Relaxed structures from a DFT study of a 6-layer stack of MoS2 in AbA BcB AbA BcB AbA BcB stacking; sites lettered from the bottom, anions in capitals

They can include metastable forms, forms that only their symmetry keeps from distorting, and reference structures, such as a clean host or a free molecule. Many lattices were held, and may come from another functional.

A free-standing sheet (6 Mo and 12 S atoms), relaxed in r2SCAN+rVV10:
18
Lattice="2.7463 -1.5856 0 2.7463 1.5856 0 0 0 49" pbc="T T F"
S 0 0 7.405
Mo 1.831 0 8.963
S 0 0 10.521
S 1.831 0 13.626
Mo 3.662 0 15.184
S 1.831 0 16.742
S 0 0 19.836
Mo 1.831 0 21.395
S 0 0 22.953
S 1.831 0 26.046
Mo 3.662 0 27.604
S 1.831 0 29.162
S 0 0 32.257
Mo 1.831 0 33.816
S 0 0 35.374
S 1.831 0 38.481
Mo 3.662 0 40.039
S 1.831 0 41.597

A free-standing sheet (6 Mo and 12 S atoms), relaxed in rev-vdW-DF2:
18
Lattice="2.7394 -1.5816 0 2.7394 1.5816 0 0 0 49" pbc="T T F"
S 0 0 7.532
Mo 1.826 0 9.102
S 0 0 10.675
S 1.826 0 13.69
Mo 3.653 0 15.262
S 1.826 0 16.833
S 0 0 19.849
Mo 1.826 0 21.42
S 0 0 22.992
S 1.826 0 26.007
Mo 3.653 0 27.579
S 1.826 0 29.151
S 0 0 32.166
Mo 1.826 0 33.738
S 0 0 35.31
S 1.826 0 38.327
Mo 3.653 0 39.898
S 1.826 0 41.469

A free-standing sheet (6 Mo and 12 S atoms), relaxed in optB86b-vdW:
18
Lattice="2.7376 -1.5805 0 2.7376 1.5805 0 0 0 49" pbc="T T F"
S 0 0 7.475
Mo 1.825 0 9.046
S 0 0 10.619
S 1.825 0 13.656
Mo 3.65 0 15.229
S 1.825 0 16.801
S 0 0 19.837
Mo 1.825 0 21.409
S 0 0 22.982
S 1.825 0 26.018
Mo 3.65 0 27.59
S 1.825 0 29.162
S 0 0 32.199
Mo 1.825 0 33.771
S 0 0 35.344
S 1.825 0 38.382
Mo 3.65 0 39.954
S 1.825 0 41.526

A free-standing sheet (6 Mo and 12 S atoms), relaxed in LDA:
18
Lattice="2.7023 -1.5602 0 2.7023 1.5602 0 0 0 49" pbc="T T F"
S 0 0 7.913
Mo 1.802 0 9.469
S 0 0 11.029
S 1.802 0 13.917
Mo 3.603 0 15.475
S 1.802 0 17.033
S 0 0 19.932
Mo 1.802 0 21.491
S 0 0 23.049
S 1.802 0 25.95
Mo 3.603 0 27.509
S 1.802 0 29.067
S 0 0 31.966
Mo 1.802 0 33.524
S 0 0 35.083
S 1.802 0 37.973
Mo 3.603 0 39.531
S 1.802 0 41.089
